Relaxed structures: F-43m BeSe(110) on Fd-3m Ge(100)

5 cells of BeSe(110) on 6 of Ge(100), with [1-11] along [01-3]; the film is strained by +4.1% and −1.8% in the plane and −0.9% along its normal. The learned potential PET-MAD placed the film on the substrate, for up to three pairs of terminations. DFT then relaxed up to 6 Å on each side of the interface, with the rest of the substrate held and the rest of the film rigid, and the same atoms of each slab alone.

The interface (50 Be, 96 Ge, 12 H and 50 Se atoms), relaxed in r2SCAN+rVV10:
208
Lattice="4.0008 8.0016 0 -8.0016 8.0016 0 0 0 53.76" pbc="T T F"
H -2.807 6.016 6.649
H 1.194 6.017 6.649
H -6.807 10.017 6.649
H -2.807 10.017 6.649
H 1.194 10.017 6.649
H -2.807 14.018 6.649
H -1.188 2.007 6.654
H -5.189 6.008 6.654
H -1.188 6.008 6.654
H 2.812 6.008 6.654
H -5.189 10.009 6.654
H -1.188 10.009 6.654
Ge 0.005 2.009 7.593
Ge -3.996 6.01 7.593
Ge 0.005 6.01 7.593
Ge -3.996 10.011 7.593
Ge 0.005 10.011 7.593
Ge -3.996 14.011 7.593
Ge 0.003 0.008 8.971
Ge -3.997 4.009 8.971
Ge 0.003 4.009 8.971
Ge -3.997 8.01 8.971
Ge 0.003 8.01 8.971
Ge -3.997 12.011 8.971
Ge -1.997 4.005 10.38
Ge 2.004 4.005 10.38
Ge -5.998 8.006 10.38
Ge -1.997 8.006 10.38
Ge 2.004 8.006 10.38
Ge -1.997 12.007 10.38
Ge -2 2.005 11.801
Ge -6 6.005 11.801
Ge -2 6.005 11.801
Ge 2.001 6.005 11.801
Ge -6 10.006 11.801
Ge -1.999 10.006 11.801
Ge 0 2 13.218
Ge -4.001 6.001 13.218
Ge 0 6.001 13.218
Ge -4.001 10.002 13.218
Ge 0 10.002 13.218
Ge -4.001 14.003 13.218
Ge 0 0 14.632
Ge -4.001 4.001 14.632
Ge 0 4.001 14.632
Ge -4.001 8.002 14.632
Ge 0 8.002 14.632
Ge -4.001 12.002 14.632
Ge -2 4.001 16.047
Ge 2 4.001 16.047
Ge -6.001 8.002 16.047
Ge -2 8.002 16.047
Ge 2 8.002 16.047
Ge -2 12.002 16.047
Ge -2 2 17.461
Ge -6.001 6.001 17.461
Ge -2 6.001 17.461
Ge 2 6.001 17.461
Ge -6.001 10.002 17.461
Ge -2 10.002 17.461
Ge 0 2 18.876
Ge -4.001 6.001 18.876
Ge 0 6.001 18.876
Ge -4.001 10.002 18.876
Ge 0 10.002 18.876
Ge -4.001 14.003 18.876
Ge 0 0 20.29
Ge -4.001 4.001 20.29
Ge 0 4.001 20.29
Ge -4.001 8.002 20.29
Ge 0 8.002 20.29
Ge -4.001 12.002 20.29
Ge -2 4.001 21.705
Ge 2 4.001 21.705
Ge -6.001 8.002 21.705
Ge -2 8.002 21.705
Ge 2 8.002 21.705
Ge -2 12.002 21.705
Ge -2 2 23.119
Ge -6.001 6.001 23.119
Ge -2 6.001 23.119
Ge 2 6.001 23.119
Ge -6.001 10.002 23.119
Ge -2 10.002 23.119
Ge 0.015 2.057 24.527
Ge -4.029 5.955 24.531
Ge 0.005 6.008 24.547
Ge -4.008 9.905 24.511
Ge 0.002 9.972 24.539
Ge -3.983 14.077 24.535
Ge -3.979 11.972 25.772
Ge 0.009 0.117 25.995
Ge 0.006 4.027 25.988
Ge -4.001 7.908 25.995
Ge -0.011 7.992 25.987
Ge -0.009 11.96 25.956
Ge -2.068 11.813 27.304
Ge -5.889 12.153 27.273
Ge -2.022 4.115 27.385
Ge -2.016 7.948 27.422
Ge 2.006 8.078 27.417
Ge -5.989 8.07 27.505
Ge -2.853 13.887 28.343
Ge -5.103 10.198 28.553
Ge 2.629 6.09 28.729
Ge 1.443 10.14 28.663
Ge -1.401 5.984 28.884
Ge -2.57 9.924 28.85
Se -0.832 1.838 30.704
Se -3.248 6.752 30.721
Se -2.591 13.187 30.829
Be -4.843 13.47 30.848
Se -0.077 8.187 30.876
Be -2.167 8.794 30.855
Be 0.919 10.077 30.88
Se -5.703 11.377 30.858
Be 0.152 3.694 31.096
Be -5.363 6.891 31.16
Be -2.711 5.508 32.54
Se 0.305 11.503 32.512
Be -0.337 0.635 32.572
Se -0.517 5.081 32.619
Se 2.646 6.672 32.627
Be 0.459 7.105 32.644
Se -6.106 8.299 32.623
Se -2.897 9.904 32.636
Be -1.87 11.849 32.606
Be -5.073 10.263 32.661
Se -0.914 1.866 34.378
Be 0.078 3.868 34.417
Se -3.3 6.678 34.387
Be -5.498 7.07 34.428
Se -0.114 8.295 34.443
Be -2.3 8.687 34.419
Be 0.882 10.301 34.371
Se -5.715 11.488 34.419
Se -2.501 13.081 34.389
Be -4.708 13.49 34.407
Be -0.313 0.685 36.207
Se -0.508 5.081 36.206
Be -2.713 5.487 36.207
Se 2.693 6.681 36.206
Be 0.487 7.087 36.207
Se -6.109 8.281 36.206
Se -2.908 9.882 36.206
Be -5.114 10.287 36.207
Se 0.293 11.482 36.206
Be -1.913 11.888 36.207
Se -0.908 1.88 38.013
Be 0.087 3.886 38.014
Se -3.308 6.681 38.013
Be -5.514 7.087 38.014
Se -0.108 8.281 38.013
Be -2.313 8.687 38.014
Be 0.888 10.287 38.014
Se -5.709 11.482 38.013
Se -2.508 13.082 38.013
Be -4.714 13.488 38.014
Be -0.313 0.685 39.82
Se -0.508 5.081 39.819
Be -2.713 5.487 39.82
Se 2.693 6.681 39.819
Be 0.487 7.087 39.82
Se -6.109 8.281 39.819
Se -2.908 9.882 39.819
Be -5.114 10.287 39.82
Se 0.293 11.482 39.819
Be -1.913 11.888 39.82
Se -0.908 1.88 41.626
Be 0.087 3.886 41.627
Se -3.308 6.681 41.626
Be -5.514 7.087 41.627
Se -0.108 8.281 41.626
Be -2.313 8.687 41.627
Be 0.888 10.287 41.627
Se -5.709 11.482 41.626
Se -2.508 13.082 41.626
Be -4.714 13.488 41.627
Be -0.309 0.681 43.411
Se -0.505 5.074 43.425
Be -2.709 5.482 43.411
Se 2.696 6.674 43.425
Be 0.491 7.082 43.411
Se -6.106 8.275 43.425
Se -2.905 9.875 43.425
Be -5.11 10.283 43.411
Se 0.295 11.475 43.425
Be -1.909 11.883 43.411
Se -0.913 1.888 45.225
Se -3.314 6.689 45.225
Se -0.113 8.29 45.225
Se -5.714 11.49 45.225
Se -2.514 13.091 45.225
Be 0.085 3.893 45.275
Be -5.516 7.093 45.275
Be -2.315 8.694 45.275
Be 0.886 10.294 45.275
Be -4.716 13.495 45.275
Be -0.144 0.351 46.564
Be -2.544 5.152 46.564
Be 0.656 6.753 46.564
Be -4.945 9.953 46.564
Be -1.744 11.554 46.564
Se -0.478 5.024 47.111
Se 2.722 6.624 47.111
Se -6.079 8.224 47.111
Se -2.879 9.825 47.111
Se 0.322 11.425 47.111

The strained slab of F-43m BeSe(110) alone (50 Be and 50 Se atoms), relaxed in r2SCAN+rVV10:
100
Lattice="4.0008 8.0016 0 -8.0016 8.0016 0 0 0 30.24" pbc="T T F"
Se -0.87 1.816 6.926
Se -3.27 6.617 6.925
Se -0.07 8.217 6.925
Se -5.67 11.418 6.924
Se -2.47 13.017 6.926
Be 0.265 3.546 7.474
Be -5.337 6.745 7.475
Be -2.137 8.348 7.474
Be 1.064 9.946 7.474
Be -4.536 13.148 7.473
Be -0.305 0.684 8.761
Se -0.504 5.082 8.811
Be -2.706 5.485 8.76
Se 2.697 6.682 8.812
Be 0.494 7.086 8.761
Se -6.104 8.281 8.812
Se -2.904 9.882 8.813
Be -5.106 10.286 8.761
Se 0.297 11.482 8.812
Be -1.905 11.886 8.761
Se -0.897 1.866 10.61
Be 0.099 3.874 10.627
Se -3.298 6.666 10.61
Be -5.502 7.076 10.627
Se -0.096 8.268 10.61
Be -2.301 8.676 10.627
Be 0.9 10.276 10.627
Se -5.697 11.469 10.61
Se -2.496 13.069 10.61
Be -4.703 13.477 10.626
Be -0.305 0.68 12.412
Se -0.5 5.075 12.411
Be -2.705 5.481 12.412
Se 2.701 6.675 12.411
Be 0.495 7.081 12.412
Se -6.101 8.276 12.411
Se -2.9 9.876 12.411
Be -5.106 10.282 12.412
Se 0.301 11.476 12.411
Be -1.905 11.882 12.412
Se -0.9 1.874 14.217
Be 0.095 3.881 14.218
Se -3.3 6.675 14.217
Be -5.506 7.081 14.218
Se -0.099 8.276 14.217
Be -2.305 8.681 14.218
Be 0.895 10.282 14.218
Se -5.701 11.476 14.217
Se -2.5 13.077 14.217
Be -4.706 13.482 14.218
Be -0.305 0.68 16.025
Se -0.5 5.075 16.024
Be -2.705 5.481 16.025
Se 2.701 6.675 16.024
Be 0.495 7.081 16.025
Se -6.101 8.276 16.024
Se -2.9 9.876 16.024
Be -5.106 10.282 16.025
Se 0.301 11.476 16.024
Be -1.905 11.882 16.025
Se -0.9 1.874 17.831
Be 0.095 3.881 17.832
Se -3.3 6.675 17.831
Be -5.506 7.081 17.832
Se -0.099 8.276 17.831
Be -2.305 8.681 17.832
Be 0.895 10.282 17.832
Se -5.701 11.476 17.831
Se -2.5 13.077 17.831
Be -4.706 13.482 17.832
Be -0.301 0.675 19.615
Se -0.497 5.069 19.63
Be -2.701 5.476 19.615
Se 2.704 6.669 19.63
Be 0.499 7.076 19.615
Se -6.098 8.269 19.63
Se -2.897 9.869 19.63
Be -5.102 10.277 19.615
Se 0.303 11.47 19.63
Be -1.901 11.877 19.615
Se -0.905 1.883 21.43
Se -3.306 6.684 21.43
Se -0.105 8.284 21.43
Se -5.706 11.485 21.43
Se -2.506 13.085 21.43
Be 0.093 3.887 21.48
Be -5.508 7.088 21.48
Be -2.307 8.688 21.48
Be 0.893 10.288 21.48
Be -4.708 13.489 21.48
Be -0.136 0.346 22.769
Be -2.536 5.147 22.769
Be 0.664 6.747 22.769
Be -4.937 9.948 22.769
Be -1.736 11.548 22.769
Se -0.47 5.018 23.316
Se 2.73 6.618 23.316
Se -6.071 8.219 23.316
Se -2.871 9.819 23.316
Se 0.33 11.419 23.316
